Relaxed point defects in Ba2LuNbO6 (Fm-3m)

Each is one defect in a periodic cell, named by the atoms that it adds and removes. Nearby atoms may have rearranged, and its site needn't be the most stable one. Unless it was free, the lattice is the bulk crystal's, which may come from another functional.

O in place of one Ba atom (Ba11Lu6Nb6O37, charge -3, atomic moments summing to 0.9 μB), loosely relaxed in r2SCAN:
60
Lattice="8.3859 4.1929 -4.1929 4.1929 -8.3859 -4.1929 -4.1929 -4.1929 -8.3859" pbc="T T T"
Lu 8.45 -8.293 -16.592
Ba 6.147 -6.201 -14.679
O 8.549 -7.236 -14.479
O 4.196 -2.169 -12.763
O 6.379 -8.339 -12.724
O 1.993 -8.255 -12.617
O 4.22 -6.179 -12.565
O 6.225 -4.166 -12.558
Nb 4.201 -4.132 -12.6
Lu 4.161 -8.395 -12.531
O 8.352 -6.335 -12.199
O -0.092 -8.294 -10.596
O 4.183 -4.114 -10.599
Ba 2.081 -6.278 -10.479
Ba 6.313 -6.308 -10.488
Ba 6.447 -2.156 -10.515
Ba 2.01 -2.143 -10.469
O 4.339 -8.287 -10.365
O 0.049 -4.238 -10.42
O 8.502 -4.105 -10.379
O 4.247 -0.879 -10.393
O -1.983 -4.256 -8.489
O 6.407 -4.163 -8.466
O 0.075 -2.191 -8.483
Nb 4.229 0.075 -8.548
Lu 0.063 -8.445 -8.441
Nb 4.187 -8.366 -8.361
O 2.217 -8.256 -8.361
O 0.012 -6.218 -8.413
O 8.435 -6.164 -8.387
Nb -0.014 -4.175 -8.379
O 2.024 -4.233 -8.442
Nb 8.42 -4.158 -8.375
Lu 4.2 -4.127 -8.396
O 8.406 -2.143 -8.376
O 4.233 -6.323 -8.35
O 10.431 -4.15 -8.256
O 6.192 -0.069 -8.297
O 4.141 -1.992 -8.155
O 0.085 -4.276 -6.413
O 8.313 -4.162 -6.369
O 4.115 0.002 -6.383
O 4.177 -8.323 -6.333
Ba 2.146 -6.259 -6.305
Ba 6.243 -6.279 -6.276
Ba 2.155 -2.047 -6.317
Ba 6.219 -2.047 -6.307
Ba 6.29 2.121 -6.308
O 4.202 -4.133 -6.225
O 8.398 -0.027 -6.235
O 4.144 -6.144 -4.416
Lu -0.036 -4.108 -4.255
O 2.165 -4.152 -4.239
Nb 4.206 -4.208 -4.18
O 4.142 -2.154 -4.241
Lu 4.184 0.011 -4.241
O 6.384 0.01 -4.226
O 0.08 -1.954 -4.08
O 2.025 0.094 -4.092
Ba 2.114 -2.052 -2.105

O in place of one Ba atom (Ba11Lu6Nb6O37, charge +1, atomic moments summing to 0.9 μB), loosely relaxed in r2SCAN:
60
Lattice="8.3859 4.1929 -4.1929 4.1929 -8.3859 -4.1929 -4.1929 -4.1929 -8.3859" pbc="T T T"
Ba 6.217 -6.32 -14.715
O 8.639 -6.277 -13.025
O 1.993 -8.342 -12.748
O 6.25 -4.26 -12.667
O 4.164 -6.198 -12.587
Nb 4.229 -4.2 -12.619
O 4.236 -2.187 -12.629
Lu 4.168 -8.413 -12.535
O 6.42 -8.183 -12.521
O 4.279 -4.163 -10.592
O 0.258 -8.823 -10.472
Ba 2.115 -6.272 -10.5
Ba 2.087 -2.159 -10.537
Ba 6.321 -2.059 -10.524
O 4.225 -8.28 -10.366
Ba 6.262 -6.329 -10.428
O 8.325 -4.279 -10.391
O -0.004 -4.129 -10.419
O 4.094 -0.195 -10.375
O 0.724 -10.168 -10.174
O -0.025 -6.218 -8.518
O 2.042 -4.33 -8.501
Nb 4.152 -8.427 -8.402
O -1.955 -4.228 -8.402
Lu 4.198 -4.242 -8.435
Nb 8.408 -4.215 -8.357
O 10.413 -4.222 -8.441
Nb 0.01 -4.14 -8.394
O 0.216 -2.184 -8.421
O 8.442 -2.191 -8.413
Nb 4.204 -0.166 -8.425
O 6.179 -0.175 -8.361
Lu 0.017 -8.269 -8.272
O 4.319 -6.376 -8.313
O 8.372 -6.203 -8.329
Lu -4.129 -4.148 -8.349
O 6.389 -4.113 -8.315
O 4.054 -2.042 -8.264
O 2.206 -8.251 -8.224
O 4.294 -8.413 -6.36
O 0.191 -4.304 -6.414
O 8.455 -4.165 -6.363
O 4.231 0.234 -6.433
Ba 6.323 -6.362 -6.313
Ba 2.12 -6.297 -6.298
Ba 1.986 -2.088 -6.277
Ba 6.383 -2.108 -6.302
Ba 6.359 2.094 -6.275
O 4.054 -4.056 -6.238
O 8.348 -0.029 -6.228
O 4.109 -6.177 -4.382
Nb 4.22 -4.231 -4.365
Lu -0.022 -4.169 -4.252
O 2.035 -0.031 -4.222
Lu 4.203 -0.025 -4.213
O 6.399 0.026 -4.183
O 0.044 -2.001 -4.146
O 2.229 -4.148 -4.022
O 4.227 -2.237 -3.973
Ba 2.073 -2.036 -2.122

O in place of one Lu atom (Ba12Lu5Nb6O37, charge +1), loosely relaxed in r2SCAN:
60
Lattice="8.3859 4.1929 -4.1929 4.1929 -8.3859 -4.1929 -4.1929 -4.1929 -8.3859" pbc="T T T"
Ba 6.452 -6.443 -14.852
O 4.147 -1.776 -12.78
Lu 4.193 -8.454 -12.644
O 2.031 -8.281 -12.615
O 8.292 -6.363 -12.555
Nb 4.231 -4.372 -12.607
Lu 8.386 -4.194 -12.577
O 6.162 -3.975 -12.607
O 6.353 -8.435 -12.48
O 4.274 -6.227 -12.536
Ba 1.936 -10.663 -10.629
O 0.08 -8.371 -10.552
O 4.222 -4.045 -10.625
Ba 2.003 -6.282 -10.504
Ba 6.383 -6.304 -10.467
Ba 2.149 -2.024 -10.547
Ba 6.257 -2.029 -10.502
O 4.113 -8.339 -10.415
O 0.042 -4.171 -10.38
O 8.239 -4.182 -10.4
O 4.152 -0.037 -10.304
Nb 4.158 -8.416 -8.56
O 10.295 -4.169 -8.469
O 0.154 -6.207 -8.387
O 8.336 -6.19 -8.376
Nb 0.027 -4.211 -8.385
Lu 4.194 -4.21 -8.401
Nb 8.371 -4.187 -8.405
O 2.051 -4.146 -8.416
O 8.303 -2.164 -8.361
Nb 4.174 -0.019 -8.398
Lu 8.385 0.01 -8.375
O 6.196 0.075 -8.362
O -1.917 -4.302 -8.349
O 6.325 -4.236 -8.342
O -0.035 -2.194 -8.348
O 4.235 -2.025 -8.32
O 2.223 -8.425 -8.17
O 4.152 -6.435 -8.229
O 0.07 -4.183 -6.357
O 8.4 -4.176 -6.383
Ba 2.152 -2.15 -6.305
Ba 6.235 -2.121 -6.339
O 4.19 0.034 -6.322
Ba 6.218 2.063 -6.308
Ba 2.131 -6.318 -6.214
Ba 6.249 -6.34 -6.233
O 4.149 -4.126 -6.215
O 8.359 0.073 -6.158
O 4.237 -8.55 -5.971
O 4.246 -6.116 -4.228
Nb 4.212 -4.211 -4.21
Lu 4.195 0.014 -4.176
O 6.445 0.12 -4.162
O 2.189 -4.18 -4.121
O 4.193 -2.133 -4.147
O 0.033 -1.967 -4.115
O 1.944 0.033 -4.08
Ba 2.168 -2.119 -2.135
O 0.046 -0.431 -0.435

O in place of one Lu atom (Ba12Lu5Nb6O37, charge -1), loosely relaxed in r2SCAN:
60
Lattice="8.3859 4.1929 -4.1929 4.1929 -8.3859 -4.1929 -4.1929 -4.1929 -8.3859" pbc="T T T"
Ba 6.474 -6.461 -14.804
O 4.031 -2 -12.868
O 2.014 -8.368 -12.603
Lu 4.176 -8.435 -12.606
O 6.37 -8.382 -12.586
O 4.213 -6.191 -12.61
Nb 4.162 -4.295 -12.592
Lu 8.336 -4.193 -12.553
O 6.142 -3.984 -12.505
O 8.308 -6.344 -12.412
O 3.484 -0.81 -12.181
Ba 2.043 -10.525 -10.571
O 4.156 -4.049 -10.614
Ba 6.087 -1.907 -10.607
O -0.044 -8.401 -10.548
O 4.213 -8.306 -10.473
Ba 6.264 -6.392 -10.467
Ba 2.041 -6.342 -10.447
O 0.025 -4.17 -10.38
Ba 1.99 -2.179 -10.408
O 8.529 -4.166 -10.342
O 4.384 0.223 -10.213
O 10.61 -4.481 -8.59
O 2.148 -8.382 -8.486
O 4.223 -6.352 -8.47
Nb 4.155 -8.428 -8.42
O 0.076 -6.22 -8.399
O 8.262 -6.181 -8.378
O -1.935 -4.236 -8.407
O 2.026 -4.168 -8.384
Lu 4.15 -4.202 -8.392
Nb 8.246 -4.214 -8.387
O 6.37 -4.025 -8.43
O 4.142 -2 -8.41
Lu 8.401 -0.052 -8.37
Nb 4.182 -0.007 -8.351
Nb -0.027 -4.245 -8.341
O 0.005 -2.192 -8.344
O 8.66 -2.244 -8.326
O 6.235 -0.11 -8.236
O 4.193 -8.346 -6.535
O 8.519 -4.204 -6.421
Ba 6.274 2.078 -6.369
O -0.023 -4.257 -6.346
Ba 2.075 -2.114 -6.278
Ba 6.186 -2.093 -6.259
O 4.202 -0.011 -6.317
Ba 2.203 -6.417 -6.224
O 4.215 -4.122 -6.224
O 8.436 0.102 -6.169
Ba 6.096 -6.494 -6.11
O -0.067 -2.039 -4.302
O 1.999 -0.055 -4.259
O 4.135 -6.103 -4.227
Nb 4.162 -4.192 -4.181
O 2.181 -4.053 -4.221
O 4.273 -2.146 -4.153
Lu 4.164 -0.002 -4.162
O 6.384 0.046 -4.204
Ba 2.006 -2.003 -2.055

O in place of one Lu atom (Ba12Lu5Nb6O37, charge -3), loosely relaxed in r2SCAN:
60
Lattice="8.3859 4.1929 -4.1929 4.1929 -8.3859 -4.1929 -4.1929 -4.1929 -8.3859" pbc="T T T"
Ba 6.448 -6.301 -14.53
O 6.429 -8.49 -12.654
O 4.215 -2.304 -12.723
Lu 4.234 -8.395 -12.586
O 8.339 -6.359 -12.562
Nb 4.233 -4.194 -12.589
O 2.06 -8.24 -12.473
O 4.353 -6.242 -12.438
O 6.269 -4.153 -12.418
Ba 2.06 -10.581 -10.566
O 4.097 -4.105 -10.57
Ba 6.183 -1.974 -10.645
O -0.134 -8.259 -10.545
Ba 2.142 -6.32 -10.514
Ba 6.338 -6.335 -10.454
Ba 2.189 -2.08 -10.458
O 4.39 -8.533 -10.434
O 0.263 -4.301 -10.392
O 8.625 -4.277 -10.378
O 4.353 -0.031 -10.274
O 2.212 -8.521 -8.619
O 4.135 -6.395 -8.549
O 6.404 -4.393 -8.497
O -1.854 -4.3 -8.54
O -0.03 -2.182 -8.533
O 7.886 -2.164 -8.539
Lu 0.053 -8.376 -8.356
Nb 4.216 -8.443 -8.394
Nb 0.046 -4.19 -8.397
Lu 4.259 -4.201 -8.401
Nb 8.371 -4.161 -8.391
O 10.203 -3.196 -8.375
Lu 8.407 -0.082 -8.392
Nb 4.272 0.002 -8.368
O 0.205 -6.205 -8.283
O 8.391 -6.226 -8.277
O 10.473 -4.61 -8.264
O 4.374 -2.018 -8.295
O 2.098 -4.059 -8.235
O 6.246 0.186 -8.178
O 4.055 -8.287 -6.501
Ba 2.25 -6.264 -6.413
O -0.076 -4.084 -6.379
O 8.384 -4.051 -6.399
Ba 2.153 -2.104 -6.269
Ba 6.307 -2.112 -6.27
O 4.08 0.036 -6.328
Ba 6.196 -6.419 -6.19
O 4.361 -4.272 -6.21
O 8.602 -0.202 -6.211
Ba 6.408 2.158 -6.231
O 2.206 -4.318 -4.354
O 4.13 -2.17 -4.263
O 6.423 -0.115 -4.331
Nb 4.201 -4.227 -4.171
Lu 4.227 0.008 -4.174
O 4.41 -6.099 -4.076
O 0.132 -2.059 -4.099
O 2.037 0.036 -4.055
Ba 2.039 -2.033 -2.028

O in place of one Lu atom (Ba12Lu5Nb6O37, charge -2, atomic moments summing to 0.9 μB), loosely relaxed in r2SCAN:
60
Lattice="8.3859 4.1929 -4.1929 4.1929 -8.3859 -4.1929 -4.1929 -4.1929 -8.3859" pbc="T T T"
Ba 6.406 -6.254 -14.553
O 4.22 -2.303 -12.685
O 6.413 -8.497 -12.588
Lu 4.216 -8.402 -12.604
O 8.333 -6.358 -12.553
Nb 4.222 -4.188 -12.576
O 2.046 -8.231 -12.524
O 4.345 -6.246 -12.504
O 6.263 -4.153 -12.418
Ba 2.043 -10.575 -10.557
O 4.122 -4.148 -10.559
Ba 6.143 -1.925 -10.65
O -0.104 -8.256 -10.539
Ba 6.282 -6.373 -10.508
Ba 2.113 -6.314 -10.504
O 4.333 -8.482 -10.449
O 0.192 -4.281 -10.387
Ba 2.169 -2.107 -10.418
O 8.663 -4.27 -10.344
O 4.272 -0.009 -10.281
O 2.204 -8.512 -8.592
O 4.109 -6.378 -8.514
O 6.38 -4.378 -8.487
O -1.881 -4.29 -8.486
O -0.065 -2.182 -8.522
O 8.126 -2.202 -8.528
Nb 4.197 -8.418 -8.392
Nb 0.024 -4.191 -8.387
Lu 4.198 -4.199 -8.384
Nb 8.249 -4.19 -8.406
O 10.491 -3.424 -8.357
Nb 4.239 0.002 -8.382
Lu 0.046 -8.372 -8.347
O 0.179 -6.203 -8.276
O 8.532 -6.17 -8.295
O 10.752 -4.731 -8.33
O 2.078 -4.05 -8.26
O 4.371 -2.02 -8.311
O 6.247 0.115 -8.269
O 4.075 -8.312 -6.499
Ba 2.205 -6.26 -6.374
O -0.052 -4.09 -6.376
O 8.483 -4.078 -6.445
Ba 2.126 -2.08 -6.267
O 4.15 0.049 -6.325
Ba 6.394 2.093 -6.298
O 4.331 -4.241 -6.208
Ba 6.29 -2.069 -6.248
O 8.546 -0.14 -6.212
Ba 6.121 -6.459 -6.133
O 2.2 -4.313 -4.322
O 4.106 -2.145 -4.257
O 6.414 -0.124 -4.285
Lu 0.031 -4.232 -4.201
Nb 4.194 -4.206 -4.166
Lu 4.217 0.013 -4.168
O 4.378 -6.084 -4.08
O 0.149 -2.04 -4.134
O 2.035 0.115 -4.105
Ba 2.027 -2.016 -2.015

O in place of one Nb atom (Ba12Lu6Nb5O37, charge +1, atomic moments summing to 1.8 μB), loosely relaxed in r2SCAN:
60
Lattice="8.3859 4.1929 -4.1929 4.1929 -8.3859 -4.1929 -4.1929 -4.1929 -8.3859" pbc="T T T"
Ba 6.289 -6.276 -14.684
Lu 4.188 -8.382 -12.668
O 2.004 -8.405 -12.609
O 6.376 -8.417 -12.598
O 8.311 -6.372 -12.569
O 4.202 -6.195 -12.594
Nb 4.198 -4.189 -12.582
O 6.2 -4.154 -12.61
Lu 8.339 -4.193 -12.578
O 4.171 -2.181 -12.57
Lu 4.198 -0.011 -12.518
O -0.018 -8.436 -10.59
O 4.193 -4.184 -10.576
O 4.192 -8.419 -10.531
Ba 2.093 -2.106 -10.479
Ba 6.29 -2.089 -10.495
Ba 2.138 -10.39 -10.447
Ba 2.166 -6.353 -10.42
Ba 6.186 -6.373 -10.397
O 0.058 -4.199 -10.383
O 8.315 -4.198 -10.399
O 4.193 0.037 -10.417
O -2.022 -4.196 -8.464
O 10.394 -4.184 -8.482
O 2.065 -8.373 -8.402
O 8.387 -6.198 -8.384
Nb 0.003 -4.163 -8.378
O 2.004 -4.153 -8.358
O 6.376 -4.18 -8.359
Nb 8.382 -4.205 -8.43
Lu 4.188 -4.103 -8.39
O -0.026 -2.164 -8.444
O 8.379 -2.162 -8.415
O 4.234 -1.988 -8.427
Lu 8.391 -0.06 -8.373
Nb 4.189 0.044 -8.373
O 6.201 0.101 -8.389
O -0.011 -6.181 -8.337
O 4.186 -6.24 -8.346
O 4.29 -8.876 -7.896
O 4.217 -8.633 -6.502
Ba 2.138 -6.325 -6.378
O 8.42 -4.158 -6.397
O -0.045 -4.057 -6.358
O 4.188 -0.004 -6.381
Ba 6.263 -6.336 -6.344
Ba 6.285 -2.1 -6.28
Ba 6.249 2.077 -6.269
O 4.175 -4.132 -6.222
Ba 2.071 -2.04 -6.241
O 8.372 0 -6.204
O 4.156 -6.22 -4.333
Nb 4.197 -4.201 -4.222
O 2.171 -4.123 -4.199
O 4.241 -2.196 -4.186
O 2.129 -0.03 -4.157
Lu 4.25 -0.026 -4.168
O 6.378 0.013 -4.214
O 0.029 -1.885 -3.958
Ba 2.185 -2.116 -2.078

O in place of one Nb atom (Ba12Lu6Nb5O37, charge -1, atomic moments summing to 1.8 μB), loosely relaxed in r2SCAN:
60
Lattice="8.3859 4.1929 -4.1929 4.1929 -8.3859 -4.1929 -4.1929 -4.1929 -8.3859" pbc="T T T"
Ba 6.282 -6.284 -14.682
O 1.993 -8.552 -12.696
Lu 4.157 -8.405 -12.685
O 6.37 -8.285 -12.6
O 8.475 -6.379 -12.634
O 4.075 -6.189 -12.603
O 6.222 -4.282 -12.609
Nb 4.204 -4.191 -12.572
Lu 8.316 -4.22 -12.587
O 4.314 -2.179 -12.567
Lu 4.183 -0.004 -12.516
Ba 2.082 -10.475 -10.587
O 0.096 -8.35 -10.562
O 4.137 -8.426 -10.597
O 4.232 -4.148 -10.581
Ba 2.102 -2.104 -10.461
Ba 6.297 -2.086 -10.501
Ba 2.213 -6.359 -10.395
O 0.004 -4.268 -10.381
O 8.472 -4.214 -10.409
O 4.213 -0.013 -10.388
Ba 6.081 -6.512 -10.279
O 0.064 -2.188 -8.507
O 8.538 -2.154 -8.464
O 3.64 -8.918 -8.395
O 2.236 -8.597 -8.378
O 4.172 -6.219 -8.377
O -1.998 -4.155 -8.351
Nb 0.026 -4.187 -8.394
O 2.003 -4.198 -8.424
Nb 8.385 -4.207 -8.423
Lu 4.184 -4.147 -8.378
O 6.399 -4.034 -8.4
O 4.065 -1.965 -8.358
O 6.209 -0.131 -8.412
Lu 8.391 -0.057 -8.407
Nb 4.191 0.027 -8.36
O 0.042 -6.224 -8.304
O 8.288 -6.184 -8.344
O 10.396 -4.315 -8.337
Ba 6.126 -6.456 -6.451
Ba 2.239 -6.359 -6.391
O 0.025 -4.068 -6.375
O 8.418 -4.074 -6.421
O 4.267 0.05 -6.379
Ba 6.283 -2.098 -6.297
O 4.183 -8.364 -6.212
O 4.121 -4.159 -6.19
Ba 2.019 -1.979 -6.236
O 8.377 0.036 -6.221
Ba 6.273 2.089 -6.213
Nb 4.196 -4.161 -4.204
O 4.442 -2.193 -4.204
O -0.385 -1.958 -4.187
O 2.168 -0.19 -4.221
Lu 4.226 -0.029 -4.169
O 6.422 0.155 -4.179
O 4.038 -6.184 -4.141
O 2.177 -3.951 -4.135
Ba 2.02 -1.954 -2.178

O in place of one Nb atom (Ba12Lu6Nb5O37, charge -3), loosely relaxed in r2SCAN:
60
Lattice="8.3859 4.1929 -4.1929 4.1929 -8.3859 -4.1929 -4.1929 -4.1929 -8.3859" pbc="T T T"
Ba 6.289 -6.284 -14.684
O 1.992 -8.408 -12.685
Lu 4.156 -8.419 -12.678
O 6.371 -8.379 -12.568
O 8.427 -6.361 -12.556
O 4.192 -6.201 -12.622
Nb 4.211 -4.203 -12.571
O 6.216 -4.171 -12.599
Lu 8.31 -4.196 -12.589
O 4.201 -2.191 -12.514
Lu 4.193 -0.004 -12.523
Ba 2.114 -10.514 -10.555
O 0.107 -8.426 -10.555
O 4.121 -8.306 -10.607
O 4.226 -4.183 -10.575
Ba 2.102 -2.096 -10.455
Ba 6.288 -2.09 -10.479
Ba 2.23 -6.359 -10.368
O -0.014 -4.209 -10.38
O 8.494 -4.179 -10.415
Ba 6.054 -6.494 -10.255
O 4.2 0.085 -10.344
O 3.393 -8.961 -8.883
O 2.005 -4.087 -8.451
O 4.181 -1.951 -8.477
O 4.14 -6.176 -8.377
O 8.403 -6.197 -8.379
Nb 0.031 -4.203 -8.389
Nb 8.39 -4.219 -8.42
Lu 4.175 -4.124 -8.358
O 6.391 -4.119 -8.415
O -0.03 -2.198 -8.425
O 8.429 -2.199 -8.436
O 6.211 -0.089 -8.405
Lu 8.397 -0.072 -8.4
O 2.162 -8.431 -8.314
O 0.139 -6.219 -8.348
O -1.985 -4.258 -8.309
O 10.396 -4.217 -8.283
Nb 4.198 0.035 -8.341
Ba 6.036 -6.516 -6.512
Ba 2.305 -6.409 -6.403
O 0.042 -4.162 -6.378
O 8.394 -4.12 -6.429
O 4.28 -0.056 -6.367
Ba 6.292 -2.109 -6.278
Ba 6.408 2.18 -6.309
O 4.169 -8.397 -6.178
O 4.12 -4.092 -6.183
O 8.384 -0.023 -6.202
Ba 1.928 -1.937 -6.141
O 4.163 -6.18 -4.163
Nb 4.201 -4.16 -4.184
O 2.191 -0.057 -4.247
Lu 4.252 -0.008 -4.172
O 6.434 0.034 -4.178
O 2.189 -4.11 -4.11
O -0.117 -2.163 -4.085
O 4.304 -2.182 -4.147
Ba 1.907 -1.884 -2.259

O in place of one Nb atom (Ba12Lu6Nb5O37, charge -5), loosely relaxed in r2SCAN:
60
Lattice="8.3859 4.1929 -4.1929 4.1929 -8.3859 -4.1929 -4.1929 -4.1929 -8.3859" pbc="T T T"
Ba 6.289 -6.306 -14.703
O 6.397 -8.542 -12.853
Lu 4.201 -8.451 -12.695
O 8.102 -6.403 -12.713
Nb 4.211 -4.225 -12.583
Lu 8.302 -4.219 -12.565
O 4.208 -2.184 -12.647
O 2.019 -8.37 -12.457
O 4.234 -6.208 -12.473
Lu 4.22 -0.004 -12.521
O 6.175 -4.113 -12.4
Ba 2.274 -10.599 -10.678
O 4.341 -8.471 -10.652
O -0.217 -8.157 -10.566
O 4.002 -4.077 -10.584
Ba 2.144 -2.134 -10.475
Ba 6.299 -2.099 -10.492
O 0.339 -4.453 -10.39
O 8.39 -4.533 -10.374
O 4.461 -0.082 -10.352
Ba 6.132 -6.495 -10.279
Ba 2.409 -6.62 -10.236
O 1.958 -9.018 -8.92
O -0.077 -2.233 -8.681
O 8.444 -2.243 -8.715
O 4.256 -6.156 -8.482
O -1.956 -4.22 -8.49
O 6.394 -4.133 -8.483
Nb 0.066 -4.259 -8.434
Nb 8.391 -4.237 -8.43
Lu 8.413 -0.058 -8.406
Nb 4.198 0.049 -8.354
Lu 4.185 -4.123 -8.343
O 4.318 -1.952 -8.329
O -0.055 -6.204 -8.201
O 10.413 -4.173 -8.217
O 2.024 -4.074 -8.187
O 6.226 0.064 -8.231
O 8.457 -6.195 -8.065
O 2.021 -7.93 -7.956
Ba 6.061 -6.488 -6.496
O 8.27 -3.852 -6.456
Ba 6.614 2.346 -6.533
O -0.071 -4.093 -6.409
O 4.086 0.093 -6.386
Ba 6.271 -2.085 -6.295
O 4.176 -8.26 -6.16
Ba 2.313 -6.238 -6.242
O 4.343 -4.269 -6.168
O 8.605 -0.215 -6.215
Ba 1.904 -1.891 -6.038
O 6.469 0.065 -4.526
O 4.247 -2.176 -4.362
O 2.237 -4.294 -4.329
Lu 4.329 0.005 -4.17
Nb 4.22 -4.148 -4.14
O 0.187 -2.226 -4.059
O 2.284 0.026 -4.094
O 4.252 -6.177 -3.979
Ba 1.982 -1.904 -2.243

O in place of one Nb atom (Ba12Lu6Nb5O37, charge -2, atomic moments summing to 0.9 μB), loosely relaxed in r2SCAN:
60
Lattice="8.3859 4.1929 -4.1929 4.1929 -8.3859 -4.1929 -4.1929 -4.1929 -8.3859" pbc="T T T"
Ba 6.278 -6.278 -14.686
O 1.97 -8.617 -12.775
Lu 4.146 -8.415 -12.686
O 8.536 -6.374 -12.68
O 6.37 -8.224 -12.587
O 4.019 -6.181 -12.574
O 6.225 -4.344 -12.623
Nb 4.206 -4.19 -12.565
Lu 8.317 -4.227 -12.586
O 4.378 -2.19 -12.573
Lu 4.18 0.001 -12.516
Ba 2.104 -10.448 -10.583
O 4.061 -8.477 -10.633
O 0.13 -8.328 -10.563
O 4.25 -4.115 -10.576
Ba 2.122 -2.101 -10.457
Ba 6.309 -2.083 -10.503
Ba 2.245 -6.39 -10.366
O -0.02 -4.312 -10.383
O 8.463 -4.248 -10.413
O 4.198 -0.079 -10.357
Ba 6.036 -6.561 -10.258
O 0.115 -2.2 -8.569
O 2.002 -4.244 -8.453
O 8.592 -2.148 -8.531
O 3.656 -8.905 -8.379
O 2.255 -8.565 -8.361
O 4.21 -6.2 -8.387
Nb 0.029 -4.19 -8.405
Nb 8.381 -4.212 -8.416
Lu 4.185 -4.137 -8.368
O 6.397 -3.976 -8.394
O 6.22 -0.169 -8.421
Lu 8.399 -0.058 -8.417
Nb 4.192 0.035 -8.355
O 0.009 -6.23 -8.275
O 8.246 -6.179 -8.297
O 10.386 -4.367 -8.319
O -1.99 -4.116 -8.33
O 4.01 -1.946 -8.292
Ba 6.075 -6.504 -6.469
Ba 2.268 -6.396 -6.407
O 0.044 -4.032 -6.382
O 8.416 -3.983 -6.448
O 4.298 0.097 -6.371
Ba 6.289 -2.086 -6.304
O 4.161 -8.402 -6.186
O 4.06 -4.163 -6.185
Ba 1.989 -1.951 -6.235
O 8.365 0.005 -6.223
Ba 6.296 2.117 -6.214
Nb 4.197 -4.154 -4.207
O 4.5 -2.194 -4.217
O -0.397 -1.955 -4.172
O 2.185 -0.211 -4.247
Lu 4.234 -0.03 -4.167
O 6.435 0.22 -4.16
O 3.993 -6.178 -4.11
O 2.176 -3.911 -4.109
Ba 1.986 -1.924 -2.184

O in place of one Nb atom (Ba12Lu6Nb5O37, charge -4, atomic moments summing to 0.9 μB), loosely relaxed in r2SCAN:
60
Lattice="8.3859 4.1929 -4.1929 4.1929 -8.3859 -4.1929 -4.1929 -4.1929 -8.3859" pbc="T T T"
Ba 6.299 -6.298 -14.698
O 6.396 -8.522 -12.824
Lu 4.203 -8.444 -12.686
O 8.151 -6.406 -12.722
O 4.219 -2.182 -12.666
Nb 4.215 -4.222 -12.585
Lu 8.317 -4.214 -12.562
O 2.022 -8.376 -12.46
O 4.227 -6.207 -12.48
Lu 4.227 -0.005 -12.525
O 6.183 -4.14 -12.412
Ba 2.263 -10.594 -10.664
O 4.33 -8.477 -10.636
O -0.186 -8.182 -10.566
O 4.017 -4.082 -10.582
Ba 2.143 -2.124 -10.472
Ba 6.303 -2.103 -10.495
O 8.404 -4.505 -10.373
O 0.332 -4.441 -10.39
O 4.402 -0.109 -10.378
Ba 2.383 -6.585 -10.259
Ba 6.148 -6.497 -10.283
O 2.003 -8.998 -8.888
O -0.063 -2.231 -8.659
O 8.421 -2.222 -8.684
O 4.262 -6.173 -8.454
O -1.969 -4.209 -8.513
O 6.395 -4.141 -8.483
Nb 0.068 -4.251 -8.437
Nb 8.396 -4.236 -8.423
Lu 4.193 -4.124 -8.352
Lu 8.416 -0.059 -8.409
Nb 4.2 0.042 -8.354
O 4.294 -1.963 -8.292
O 6.221 0.045 -8.271
O -0.06 -6.205 -8.217
O 10.412 -4.167 -8.231
O 2.027 -4.101 -8.2
O 8.456 -6.192 -8.091
O 2.06 -7.916 -7.943
Ba 6.102 -6.479 -6.494
Ba 6.54 2.281 -6.481
O -0.071 -4.097 -6.411
O 8.277 -3.886 -6.445
O 4.103 0.112 -6.389
Ba 6.286 -2.087 -6.3
O 4.13 -8.275 -6.182
Ba 2.272 -6.203 -6.226
O 4.34 -4.277 -6.168
O 8.595 -0.186 -6.221
Ba 1.934 -1.897 -6.062
O 6.468 0.068 -4.508
O 4.262 -2.179 -4.359
O 2.226 -4.244 -4.312
Lu 4.32 0.001 -4.168
Nb 4.233 -4.148 -4.148
O 0.12 -2.206 -4.07
O 2.275 0.007 -4.086
O 4.236 -6.184 -4.011
Ba 2.009 -1.924 -2.248

Ba in place of one O atom (Ba13Lu6Nb6O35, charge +2), loosely relaxed in r2SCAN:
60
Lattice="8.3859 4.1929 -4.1929 4.1929 -8.3859 -4.1929 -4.1929 -4.1929 -8.3859" pbc="T T T"
Ba 6.219 -6.237 -14.625
O 6.377 -8.459 -12.667
Lu 4.206 -8.306 -12.561
O 8.236 -6.34 -12.588
O 4.395 -6.103 -12.59
Nb 4.169 -4.114 -12.604
O 6.19 -3.779 -12.56
O 3.92 -2.104 -12.468
O 2.054 -8.241 -12.408
O -0.108 -8.47 -10.616
O 4.134 -4.191 -10.551
Ba 2.125 -6.305 -10.479
Ba 6.298 -6.294 -10.482
Ba 2.12 -2.046 -10.46
Ba 2.065 -10.372 -10.416
O 4.302 -8.258 -10.357
O 8.43 -4.219 -10.37
O 4.303 -0.013 -10.404
O 0.026 -4.082 -10.21
Ba 6.135 -2.274 -10.108
Ba -1.976 -5.366 -8.836
Lu 8.272 -0.085 -8.552
O 6.374 -4.393 -8.452
O 2.198 -8.505 -8.378
Nb 4.201 -8.407 -8.377
Lu -0.008 -8.302 -8.408
O 0.376 -6.161 -8.365
Lu 4.243 -4.245 -8.361
Nb 8.331 -4.226 -8.368
O 8.137 -2.211 -8.375
Nb 4.182 0.066 -8.378
O 4.147 -6.415 -8.299
O 8.547 -6.201 -8.323
Lu 12.258 -4.097 -8.334
O 4.246 -1.998 -8.304
O 6.157 0.086 -8.277
Nb 0.34 -4.003 -8.23
O 10.286 -3.904 -8.215
O -0.085 -2.084 -8.216
O 2.196 -4.112 -7.972
O -0.625 -4.294 -6.539
Ba 2.123 -6.392 -6.359
Ba 6.329 -6.241 -6.356
O 8.259 -4.193 -6.351
O 4.212 -8.494 -6.306
Ba 2.22 -1.904 -6.349
O 8.376 0.019 -6.253
O 4.106 0.084 -6.338
Ba 6.262 2.063 -6.327
O 4.482 -4.238 -6.212
Ba 6.284 -2.05 -6.225
O 2.178 -4.475 -4.509
O 0.007 -2.063 -4.407
Nb 4.304 -4.271 -4.273
O 4.195 -2.211 -4.287
O 4.529 -6.28 -4.24
O 6.383 -0.099 -4.188
O 2.032 -0.041 -4.063
Lu 4.212 -0.007 -4.118
Ba 2.023 -2.614 -2.902
